Relaxed structures from a DFT study of a Ge dangling bond (backed by three Ge) near the interface of GeO2 on Ge(001)

They can include metastable forms and reference structures, such as a clean host or a free molecule. Learned potentials proposed many of the starting structures, and made any amorphous part.

A periodic cell (Ge124H5O63, net moment 1 μB), relaxed in r2SCAN:
192
Lattice="11.3532 0 0 0 11.3532 0 0.4811 -0.3806 28.5721" pbc="T T T"
O 5.009 4.824 0.11
H 4.36 9.277 0.06
O 5.789 0.562 0.581
O 3.16 2.826 0.822
O 8.575 8.228 0.787
H 11.147 5.423 1.021
Ge 7.209 1.364 1.31
Ge 2.03 7.434 1.278
Ge 9.759 9.473 1.307
Ge 1.968 1.648 1.44
Ge 4.28 4.025 1.514
Ge 10.183 4.354 1.529
Ge 3.865 9.165 1.484
Ge 7.451 7.11 1.659
Ge 8.604 11.188 2.647
Ge 2.944 5.634 2.745
Ge 0.195 8.396 2.651
Ge 3.054 11.176 2.702
Ge 0.181 2.747 2.758
Ge 5.917 2.785 2.83
Ge 5.735 8.353 2.859
Ge 8.744 5.593 3.024
Ge 10.072 1.259 4.089
Ge 1.525 9.876 4.146
Ge 4.491 1.253 4.158
Ge 1.554 4.197 4.194
Ge 7.19 9.858 4.172
Ge 7.262 4.165 4.316
Ge 4.397 6.905 4.277
Ge 10.22 7.044 4.264
Ge 3.025 2.724 5.534
Ge 8.711 2.687 5.602
Ge 2.964 8.421 5.58
Ge 8.682 8.456 5.569
Ge 0.116 11.253 5.59
Ge 5.816 5.543 5.712
Ge 0.205 5.583 5.686
Ge 5.857 11.254 5.66
Ge 1.574 1.331 6.968
Ge 10.106 4.135 7.032
Ge 7.276 7.025 7.011
Ge 4.405 9.819 7.018
Ge 10.073 9.844 7.047
Ge 7.29 1.308 7.061
Ge 4.4 4.1 7.069
Ge 1.611 7.004 7.077
Ge 2.983 -0.093 8.397
Ge 0.187 2.731 8.441
Ge 8.674 5.58 8.411
Ge 5.846 8.417 8.444
Ge 8.684 -0.102 8.496
Ge 5.853 2.712 8.468
Ge 3.016 5.565 8.486
Ge 0.151 8.41 8.453
Ge 4.398 1.297 9.85
Ge 7.268 4.18 9.844
Ge 1.597 9.836 9.836
Ge 10.133 1.32 9.885
Ge 1.582 4.141 9.895
Ge 4.456 6.99 9.886
Ge 10.079 6.977 9.862
Ge 7.245 9.83 9.898
Ge 8.71 2.791 11.246
Ge 0.207 -0.126 11.28
Ge 5.78 -0.115 11.287
Ge 3.022 2.72 11.303
Ge 5.855 5.555 11.303
Ge 11.499 5.567 11.285
Ge 3.026 8.44 11.267
Ge 8.67 8.393 11.298
Ge 7.209 1.397 12.573
Ge 1.594 7.01 12.643
Ge 1.634 1.262 12.723
Ge 4.425 4.155 12.738
Ge 10.108 4.161 12.746
Ge 7.245 6.979 12.734
Ge 10.141 9.804 12.681
Ge 4.39 9.842 12.781
Ge 8.637 -0.037 13.874
Ge 5.858 2.727 14.142
Ge 11.575 2.687 14.086
Ge 2.968 5.603 14.091
Ge 0.241 8.384 14.138
Ge 8.688 5.606 14.161
Ge 5.785 8.379 14.166
Ge 3.007 -0.11 14.291
Ge 7.33 9.888 15.328
Ge 10.071 1.235 15.362
Ge 1.63 4.116 15.5
Ge 7.264 4.171 15.56
Ge 4.281 7.021 15.623
Ge 10.188 6.955 15.576
Ge 4.559 1.275 15.678
Ge 1.572 9.783 15.738
Ge 9.175 8.94 16.574
Ge 10.895 10.762 16.73
Ge 8.932 2.857 16.765
Ge 3.345 3.039 16.921
Ge 11.346 5.241 16.907
Ge 5.646 5.458 16.886
Ge 6.131 -0.141 16.959
O 10.104 4.048 17.319
Ge 2.98 8.413 17.285
O 4.484 4.271 17.537
O 6.4 6.433 18.175
O 8.407 8.823 18.183
O 8.395 2.109 18.29
H 0.573 5.608 18.254
O 10.791 0.16 18.352
O 2.527 2.462 18.385
Ge 4.768 9.749 18.391
O 2.118 7.45 18.587
O 10.692 7.502 19.327
O 3.925 11.051 19.251
O 6.727 3.88 19.544
Ge 6.368 7.207 19.749
Ge 9.204 8.39 19.674
O 5.517 8.733 19.651
O 1.106 9.751 19.694
Ge 8.224 2.973 19.795
Ge 0.971 8.012 19.801
Ge 11.065 10.793 19.912
Ge 2.599 2.95 20.06
O 9.62 3.952 20.145
O 3.837 4.153 20.307
O 1.11 3.753 20.453
O 7.971 7.446 20.454
O 9.712 9.84 20.525
Ge 5.505 4.39 20.71
Ge 3.946 0.21 20.907
O 5.645 6.118 20.93
O 11.469 0.742 20.964
O 2.837 1.541 21.061
O 8.026 1.871 21.136
O 5.578 0.68 21.325
Ge 10.94 3.881 21.287
O 1.25 7.583 21.474
O 3.477 10.214 21.898
O 10.864 5.432 22.042
Ge 6.563 1.89 22.099
O 5.886 3.507 22.175
O 10.681 2.757 22.593
O 5.672 8.4 22.578
Ge 11.21 1.097 22.654
Ge 0.412 6.718 22.761
O 10.022 -0.004 23.244
Ge 4.405 9.484 23.177
O 3.389 2.817 23.587
O 10.437 7.553 23.594
O 1.258 0.967 23.696
O 6.979 1.502 23.732
O 7.695 6.413 23.702
Ge 6.103 7.165 23.773
O 1.687 6.234 23.865
H 3.91 3.529 23.977
O 4.66 6.127 23.953
O 3.208 8.611 24.104
O 5.01 10.811 24.146
Ge 3.168 6.919 24.535
Ge 6.548 0.082 24.644
Ge 2.091 2.223 24.586
Ge 9.233 6.723 24.594
O 7.911 10.335 24.632
Ge 9.509 -0.288 24.899
O 0.996 3.546 24.884
O 10.042 5.245 25.085
O 6.016 8.223 25.181
O 10.482 9.777 25.544
H 9.483 0.958 25.757
O 2.804 1.508 26.014
Ge 11.232 4.309 25.971
O 8.734 7.628 26.023
O 6.404 0.672 26.287
O 3.071 6.684 26.267
Ge 7.092 8.012 26.528
O 1.702 10.179 26.48
O 10.373 3.004 26.78
O 11.799 7.725 26.901
Ge 11.522 9.443 26.88
Ge 2.652 0.148 27.08
O 0.838 5.104 27.211
O 6.392 6.608 27.289
Ge 1.726 6.623 27.418
O 6.91 9.456 27.5
O 4.191 10.766 27.478
Ge 5.932 10.933 27.555
O 8.124 4.357 27.65
Ge 9.357 3.224 28.206
Ge 6.951 5.411 28.443
O 10.8 9.918 28.408
O 1.772 0.655 28.506
O 8.599 1.653 28.511

A periodic cell (Ge124H5O63, net moment 1 μB), relaxed in HSE06:
192
Lattice="11.3532 0 0 0 11.3532 0 0.4811 -0.3806 28.5721" pbc="T T T"
O 5.007 4.847 0.149
H 4.335 9.303 0.078
O 5.808 0.547 0.576
O 8.581 8.242 0.822
O 3.159 2.833 0.861
H 11.162 5.43 1.038
Ge 7.205 1.355 1.326
Ge 2.029 7.43 1.294
Ge 9.766 9.48 1.333
Ge 1.969 1.654 1.461
Ge 4.279 4.032 1.537
Ge 10.19 4.364 1.542
Ge 3.858 9.17 1.508
Ge 7.455 7.118 1.668
Ge 0.196 8.394 2.668
Ge 3.047 11.18 2.725
Ge 8.603 11.191 2.669
Ge 0.179 2.751 2.772
Ge 5.913 2.78 2.841
Ge 2.941 5.638 2.764
Ge 5.735 8.355 2.871
Ge 8.742 5.597 3.035
Ge 10.071 1.264 4.102
Ge 4.487 1.255 4.173
Ge 1.551 4.199 4.207
Ge 1.52 9.876 4.161
Ge 7.187 9.86 4.185
Ge 7.26 4.165 4.322
Ge 4.396 6.91 4.289
Ge 10.218 7.046 4.277
Ge 3.022 2.728 5.543
Ge 8.71 2.691 5.61
Ge 2.962 8.425 5.59
Ge 8.679 8.459 5.578
Ge 0.112 11.255 5.601
Ge 5.815 5.544 5.718
Ge 0.202 5.586 5.697
Ge 5.855 11.257 5.672
Ge 1.571 1.334 6.974
Ge 10.103 4.139 7.039
Ge 7.274 7.027 7.015
Ge 4.402 9.823 7.026
Ge 7.288 1.313 7.068
Ge 4.397 4.104 7.075
Ge 1.609 7.008 7.083
Ge 10.068 9.847 7.055
Ge 2.979 -0.088 8.401
Ge 0.184 2.734 8.444
Ge 8.672 5.585 8.415
Ge 5.845 8.42 8.445
Ge 8.68 -0.097 8.502
Ge 5.85 2.716 8.471
Ge 3.013 5.568 8.49
Ge 0.147 8.414 8.456
Ge 7.265 4.184 9.845
Ge 1.593 9.84 9.837
Ge 4.394 1.302 9.852
Ge 10.13 1.324 9.886
Ge 1.579 4.145 9.896
Ge 4.453 6.994 9.886
Ge 10.076 6.982 9.865
Ge 7.241 9.833 9.9
Ge 8.708 2.797 11.244
Ge 0.202 -0.122 11.278
Ge 5.777 -0.112 11.285
Ge 3.018 2.725 11.303
Ge 5.85 5.559 11.3
Ge 11.497 5.572 11.283
Ge 3.025 8.445 11.263
Ge 8.667 8.398 11.299
Ge 7.206 1.402 12.566
Ge 1.593 7.015 12.637
Ge 1.629 1.264 12.719
Ge 4.42 4.161 12.735
Ge 10.105 4.166 12.742
Ge 7.24 6.983 12.728
Ge 10.138 9.81 12.681
Ge 4.385 9.846 12.776
Ge 8.635 -0.027 13.871
Ge 5.854 2.729 14.13
Ge 11.572 2.692 14.08
Ge 2.964 5.611 14.088
Ge 0.241 8.39 14.127
Ge 8.683 5.611 14.151
Ge 5.781 8.381 14.156
Ge 2.999 -0.109 14.281
Ge 7.327 9.889 15.313
Ge 10.066 1.248 15.36
Ge 1.624 4.122 15.494
Ge 7.258 4.173 15.545
Ge 4.279 7.03 15.617
Ge 10.186 6.964 15.556
Ge 4.546 1.281 15.658
Ge 1.567 9.784 15.727
Ge 9.179 8.95 16.555
Ge 10.896 10.772 16.718
Ge 8.925 2.869 16.762
Ge 6.101 -0.153 16.934
Ge 3.341 3.042 16.907
Ge 11.335 5.251 16.89
Ge 5.645 5.46 16.869
O 10.083 4.074 17.293
Ge 2.972 8.414 17.276
O 4.488 4.267 17.499
H 0.567 5.624 18.233
O 6.406 6.413 18.161
O 8.425 8.82 18.162
O 10.816 0.144 18.348
O 8.394 2.126 18.284
O 2.547 2.46 18.376
Ge 4.752 9.747 18.386
O 2.107 7.443 18.561
O 10.689 7.497 19.317
O 3.948 11.046 19.272
O 6.742 3.887 19.555
O 5.527 8.717 19.608
Ge 6.374 7.199 19.722
Ge 9.207 8.389 19.653
O 1.106 9.723 19.679
Ge 8.231 2.976 19.793
Ge 0.968 7.99 19.783
Ge 11.084 10.777 19.904
Ge 2.616 2.948 20.046
O 9.636 3.933 20.147
O 3.854 4.145 20.282
O 1.119 3.729 20.438
O 7.972 7.449 20.422
O 9.723 9.834 20.496
Ge 5.511 4.395 20.702
Ge 3.969 0.213 20.92
O 5.647 6.12 20.901
O 11.522 0.692 20.974
O 2.879 1.556 21.055
O 8.021 1.882 21.13
O 5.59 0.69 21.345
Ge 10.958 3.861 21.279
O 1.232 7.56 21.452
O 3.506 10.227 21.92
Ge 6.571 1.904 22.102
O 10.899 5.395 22.057
O 5.889 3.514 22.161
O 10.703 2.72 22.563
O 5.67 8.39 22.588
Ge 11.262 1.077 22.652
Ge 0.416 6.706 22.753
Ge 4.425 9.486 23.193
O 10.103 -0.037 23.264
O 3.404 2.871 23.638
O 10.435 7.519 23.589
O 1.309 0.998 23.689
O 6.976 1.525 23.735
O 7.691 6.403 23.699
Ge 6.104 7.154 23.771
O 1.701 6.256 23.85
H 3.922 3.576 24.036
O 4.659 6.13 23.962
O 3.236 8.612 24.121
O 5.05 10.802 24.152
Ge 3.173 6.922 24.54
Ge 6.571 0.105 24.648
Ge 2.106 2.248 24.607
Ge 9.226 6.704 24.589
O 7.936 10.374 24.619
Ge 9.539 -0.286 24.901
O 0.98 3.538 24.91
O 10.032 5.24 25.107
O 6.028 8.204 25.175
O 10.459 9.779 25.607
H 9.523 0.981 25.732
O 2.802 1.532 26.036
Ge 11.222 4.309 25.988
O 8.721 7.613 26.006
O 6.419 0.667 26.294
O 3.058 6.675 26.266
Ge 7.09 8.001 26.524
O 1.684 10.23 26.481
O 10.366 3.014 26.806
Ge 11.534 9.464 26.913
O 0.483 7.757 26.95
Ge 2.66 0.169 27.092
O 0.823 5.123 27.214
O 6.405 6.604 27.297
Ge 1.734 6.621 27.431
O 6.89 9.445 27.482
O 4.197 10.783 27.47
Ge 5.936 10.93 27.554
O 8.11 4.338 27.695
Ge 9.357 3.222 28.231
O 1.795 0.662 28.523
Ge 6.949 5.414 28.456
O 10.834 9.922 28.45
O 8.621 1.654 28.559

A periodic cell (Ge124H5O63, charge -1), relaxed in HSE06:
192
Lattice="11.3532 0 0 0 11.3532 0 0.4811 -0.3806 28.5721" pbc="T T T"
O 5.001 4.849 0.146
H 4.323 9.302 0.073
O 5.806 0.551 0.568
O 8.577 8.239 0.819
O 3.156 2.83 0.856
H 11.155 5.429 1.032
Ge 7.203 1.353 1.325
Ge 2.023 7.428 1.297
Ge 9.761 9.476 1.337
Ge 1.965 1.651 1.457
Ge 4.274 4.03 1.535
Ge 10.185 4.364 1.545
Ge 3.851 9.168 1.505
Ge 7.451 7.116 1.669
Ge 0.189 8.39 2.671
Ge 3.04 11.177 2.724
Ge 8.596 11.186 2.67
Ge 0.174 2.746 2.769
Ge 5.907 2.776 2.84
Ge 2.934 5.633 2.764
Ge 5.728 8.352 2.869
Ge 8.736 5.594 3.037
Ge 10.065 1.259 4.102
Ge 4.48 1.25 4.172
Ge 1.544 4.194 4.207
Ge 1.514 9.873 4.162
Ge 7.178 9.854 4.186
Ge 7.254 4.16 4.323
Ge 4.389 6.905 4.289
Ge 10.211 7.042 4.281
Ge 3.014 2.721 5.544
Ge 8.703 2.684 5.612
Ge 2.955 8.419 5.59
Ge 8.67 8.453 5.58
Ge 0.103 11.249 5.603
Ge 5.807 5.538 5.72
Ge 0.194 5.578 5.698
Ge 5.845 11.25 5.672
Ge 1.563 1.327 6.977
Ge 10.096 4.132 7.042
Ge 7.266 7.019 7.019
Ge 4.393 9.815 7.03
Ge 7.279 1.304 7.067
Ge 4.389 4.096 7.076
Ge 1.602 7.001 7.083
Ge 10.058 9.841 7.056
Ge 2.969 -0.097 8.407
Ge 0.174 2.725 8.448
Ge 8.663 5.575 8.42
Ge 8.668 -0.106 8.503
Ge 5.84 2.706 8.472
Ge 3.004 5.561 8.491
Ge 5.835 8.41 8.45
Ge 11.492 8.406 8.455
Ge 7.254 4.17 9.847
Ge 1.579 9.831 9.841
Ge 4.387 1.291 9.857
Ge 10.116 1.315 9.888
Ge 1.573 4.134 9.898
Ge 4.444 6.982 9.89
Ge 10.068 6.975 9.866
Ge 7.23 9.825 9.905
Ge 8.689 2.777 11.25
Ge 5.766 -0.123 11.295
Ge 11.538 -0.129 11.282
Ge 3.009 2.715 11.309
Ge 5.843 5.544 11.305
Ge 11.489 5.562 11.282
Ge 3.02 8.44 11.264
Ge 8.658 8.387 11.302
Ge 7.194 1.386 12.587
Ge 1.589 7.003 12.632
Ge 1.626 1.244 12.718
Ge 4.422 4.14 12.746
Ge 10.093 4.153 12.735
Ge 7.223 6.978 12.729
Ge 10.114 9.81 12.69
Ge 4.375 9.833 12.789
Ge 8.589 -0.067 13.908
Ge 11.561 2.676 14.064
Ge 2.968 5.603 14.083
Ge 8.667 5.594 14.141
Ge 11.589 8.389 14.111
Ge 5.822 2.685 14.164
Ge 5.796 8.39 14.171
Ge 3.008 -0.096 14.296
Ge 10.053 1.238 15.351
Ge 7.219 9.943 15.405
Ge 1.632 4.096 15.468
Ge 7.251 4.152 15.543
Ge 10.171 6.966 15.524
Ge 4.265 7.041 15.611
Ge 4.598 1.178 15.733
Ge 1.574 9.762 15.714
Ge 9.136 8.949 16.509
Ge 10.889 10.744 16.685
Ge 8.951 2.882 16.768
Ge 11.354 5.266 16.843
Ge 5.631 5.454 16.848
Ge 3.355 2.998 16.872
Ge 6.351 0.074 17.172
O 10.1 4.105 17.285
Ge 3.009 8.451 17.3
O 4.475 4.253 17.47
O 8.448 8.771 18.145
H 0.602 5.67 18.17
O 6.41 6.375 18.159
O 10.829 0.115 18.321
O 8.5 2.159 18.324
Ge 4.847 9.807 18.308
O 2.514 2.484 18.353
O 2.129 7.455 18.576
O 3.944 11.031 19.248
O 10.712 7.475 19.36
O 6.739 3.872 19.548
Ge 9.219 8.368 19.643
O 5.516 8.711 19.572
Ge 6.373 7.209 19.695
O 1.112 9.723 19.718
Ge 8.249 3.007 19.809
Ge 0.993 7.989 19.794
Ge 11.079 10.768 19.883
Ge 2.613 2.956 20.019
O 9.621 4.001 20.201
O 3.849 4.157 20.265
O 7.971 7.444 20.412
O 1.122 3.736 20.453
O 9.716 9.829 20.476
Ge 5.507 4.407 20.681
Ge 3.973 0.213 20.88
O 11.503 0.7 20.948
O 5.655 6.128 20.891
O 2.891 1.566 21.03
O 8.027 1.906 21.144
O 5.59 0.684 21.35
Ge 10.966 3.875 21.295
O 1.262 7.552 21.468
O 3.503 10.252 21.918
Ge 6.561 1.917 22.088
O 5.872 3.523 22.147
O 10.924 5.383 22.125
Ge 11.264 1.072 22.628
O 10.704 2.714 22.564
O 5.676 8.41 22.584
Ge 0.439 6.718 22.769
Ge 4.426 9.507 23.179
O 10.117 -0.05 23.252
O 3.402 2.869 23.631
O 10.454 7.532 23.606
O 1.308 0.993 23.673
O 6.964 1.544 23.729
O 7.702 6.419 23.698
Ge 6.114 7.171 23.761
O 1.712 6.272 23.885
H 3.904 3.592 24.018
O 4.671 6.147 23.968
O 3.247 8.63 24.119
O 5.051 10.805 24.165
Ge 6.571 0.122 24.639
Ge 2.1 2.244 24.592
Ge 9.237 6.715 24.59
Ge 3.189 6.945 24.551
O 7.939 10.392 24.611
Ge 9.544 -0.273 24.887
O 0.977 3.535 24.906
O 10.026 5.246 25.125
O 6.04 8.213 25.172
O 10.451 9.794 25.618
H 9.534 1.001 25.706
O 2.794 1.528 26.024
Ge 11.227 4.312 25.987
O 8.728 7.62 26.01
O 6.426 0.674 26.292
O 3.075 6.706 26.281
Ge 7.096 8.004 26.523
O 1.684 10.224 26.483
O 10.372 3.021 26.81
O 0.479 7.757 26.948
Ge 11.53 9.465 26.916
Ge 2.66 0.168 27.084
O 0.841 5.125 27.204
O 6.41 6.604 27.293
Ge 1.739 6.63 27.433
O 6.891 9.447 27.483
O 4.199 10.786 27.46
Ge 5.938 10.933 27.546
O 8.102 4.331 27.694
Ge 9.356 3.223 28.233
O 1.795 0.663 28.515
Ge 6.946 5.413 28.456
O 10.836 9.92 28.456
O 8.624 1.651 28.558

A periodic cell (Ge124H5O63, charge +1), relaxed in HSE06:
192
Lattice="11.3532 0 0 0 11.3532 0 0.4811 -0.3806 28.5721" pbc="T T T"
O 5.009 4.845 0.15
H 4.345 9.3 0.083
O 5.804 0.548 0.578
O 8.577 8.248 0.825
O 3.157 2.836 0.864
H 11.164 5.434 1.039
Ge 7.201 1.358 1.323
Ge 2.03 7.435 1.291
Ge 9.764 9.486 1.329
Ge 1.967 1.658 1.459
Ge 4.277 4.035 1.536
Ge 10.189 4.368 1.539
Ge 3.859 9.174 1.51
Ge 7.452 7.122 1.666
Ge 0.196 8.4 2.663
Ge 3.048 11.185 2.724
Ge 8.603 11.197 2.666
Ge 0.179 2.757 2.77
Ge 5.912 2.785 2.84
Ge 2.942 5.644 2.762
Ge 5.736 8.36 2.875
Ge 8.743 5.602 3.032
Ge 10.069 1.271 4.099
Ge 4.488 1.262 4.172
Ge 1.551 4.206 4.205
Ge 1.52 9.882 4.158
Ge 7.188 9.87 4.184
Ge 7.259 4.172 4.319
Ge 4.394 6.915 4.289
Ge 10.219 7.053 4.273
Ge 3.024 2.736 5.539
Ge 8.71 2.699 5.606
Ge 2.96 8.432 5.587
Ge 8.681 8.467 5.573
Ge 0.112 11.262 5.596
Ge 0.203 5.594 5.694
Ge 5.815 5.55 5.715
Ge 5.856 11.266 5.672
Ge 1.572 1.342 6.967
Ge 10.102 4.147 7.035
Ge 7.273 7.036 7.008
Ge 4.403 9.83 7.021
Ge 7.29 1.328 7.07
Ge 4.397 4.112 7.073
Ge 1.608 7.016 7.084
Ge 10.069 9.856 7.051
Ge 2.982 -0.079 8.392
Ge 0.188 2.743 8.437
Ge 8.671 5.597 8.408
Ge 5.846 8.428 8.439
Ge 8.682 -0.088 8.498
Ge 5.85 2.732 8.475
Ge 3.013 5.575 8.487
Ge 0.144 8.423 8.456
Ge 4.393 1.311 9.845
Ge 7.267 4.208 9.848
Ge 1.599 9.849 9.829
Ge 10.136 1.335 9.881
Ge 1.578 4.153 9.892
Ge 4.455 7.004 9.88
Ge 10.072 6.988 9.864
Ge 7.242 9.841 9.891
Ge 8.716 2.815 11.235
Ge 0.212 -0.114 11.269
Ge 5.778 -0.103 11.273
Ge 3.021 2.735 11.296
Ge 5.846 5.583 11.31
Ge 11.494 5.579 11.281
Ge 3.018 8.444 11.255
Ge 8.665 8.413 11.297
Ge 7.207 1.416 12.542
Ge 1.588 7.02 12.637
Ge 1.623 1.287 12.716
Ge 4.415 4.175 12.729
Ge 10.105 4.179 12.746
Ge 7.252 7.004 12.748
Ge 10.154 9.813 12.666
Ge 4.379 9.857 12.757
Ge 8.673 0.012 13.828
Ge 11.571 2.708 14.091
Ge 5.871 2.753 14.105
Ge 2.955 5.612 14.085
Ge 11.587 8.388 14.133
Ge 8.687 5.62 14.167
Ge 5.738 8.396 14.172
Ge 2.974 -0.131 14.261
Ge 7.435 9.875 15.258
Ge 10.074 1.253 15.366
Ge 1.619 4.135 15.508
Ge 7.26 4.178 15.546
Ge 4.513 1.329 15.604
Ge 4.269 7.006 15.631
Ge 10.199 6.953 15.578
Ge 1.553 9.783 15.734
Ge 9.217 8.937 16.597
Ge 10.899 10.787 16.738
Ge 5.886 10.978 16.702
Ge 8.906 2.856 16.761
Ge 3.322 3.055 16.932
Ge 11.327 5.236 16.927
Ge 5.651 5.449 16.882
O 10.067 4.058 17.286
Ge 2.917 8.362 17.269
O 4.501 4.249 17.509
O 6.399 6.43 18.157
O 8.407 8.844 18.175
O 8.342 2.107 18.269
H 0.544 5.584 18.282
O 10.806 0.157 18.362
O 2.548 2.438 18.386
Ge 4.675 9.677 18.422
O 2.073 7.416 18.567
O 4.019 11.076 19.25
O 10.664 7.506 19.299
O 6.761 3.9 19.563
O 5.539 8.715 19.613
O 1.096 9.717 19.65
Ge 6.371 7.181 19.736
Ge 9.191 8.398 19.668
Ge 8.234 2.961 19.79
Ge 0.939 7.986 19.792
Ge 11.084 10.78 19.917
Ge 2.619 2.925 20.064
O 9.665 3.89 20.111
O 3.87 4.11 20.276
O 1.131 3.717 20.446
O 7.965 7.444 20.43
O 9.722 9.836 20.507
Ge 5.519 4.378 20.714
Ge 3.996 0.205 20.923
O 5.626 6.107 20.897
O 11.527 0.687 20.988
O 2.877 1.521 21.051
O 8.034 1.874 21.132
O 5.609 0.703 21.33
Ge 10.961 3.849 21.276
O 1.203 7.574 21.457
O 3.543 10.184 21.87
O 10.891 5.4 22.017
Ge 6.591 1.899 22.117
O 5.908 3.509 22.173
O 10.702 2.72 22.567
O 5.681 8.362 22.584
Ge 11.258 1.075 22.668
Ge 0.4 6.696 22.758
Ge 4.436 9.462 23.179
O 10.09 -0.032 23.27
O 3.403 2.862 23.632
O 10.418 7.507 23.586
O 1.311 0.992 23.692
O 6.99 1.51 23.744
O 7.686 6.38 23.712
O 1.696 6.245 23.838
Ge 6.102 7.135 23.784
H 3.931 3.557 24.035
O 4.653 6.117 23.965
O 3.233 8.601 24.097
O 5.053 10.8 24.113
Ge 3.165 6.915 24.534
Ge 6.567 0.087 24.649
Ge 2.11 2.241 24.613
Ge 9.22 6.692 24.6
O 7.932 10.357 24.625
Ge 9.533 -0.297 24.91
O 0.984 3.53 24.913
O 10.045 5.233 25.101
O 6.023 8.202 25.175
O 10.463 9.767 25.599
H 9.512 0.966 25.746
O 2.81 1.523 26.037
Ge 11.227 4.301 25.993
O 8.715 7.606 26.013
O 6.4 0.656 26.289
O 3.05 6.682 26.26
Ge 7.085 8.001 26.528
O 1.681 10.224 26.484
O 10.367 3.01 26.809
Ge 11.53 9.46 26.914
O 0.473 7.752 26.962
Ge 2.656 0.162 27.096
O 0.828 5.117 27.218
O 6.395 6.605 27.299
Ge 1.73 6.619 27.431
O 6.888 9.444 27.485
O 4.191 10.773 27.48
Ge 5.928 10.925 27.559
O 8.114 4.348 27.693
Ge 9.354 3.224 28.229
O 10.825 9.927 28.446
O 1.792 0.662 28.526
Ge 6.947 5.416 28.454
O 8.614 1.659 28.557
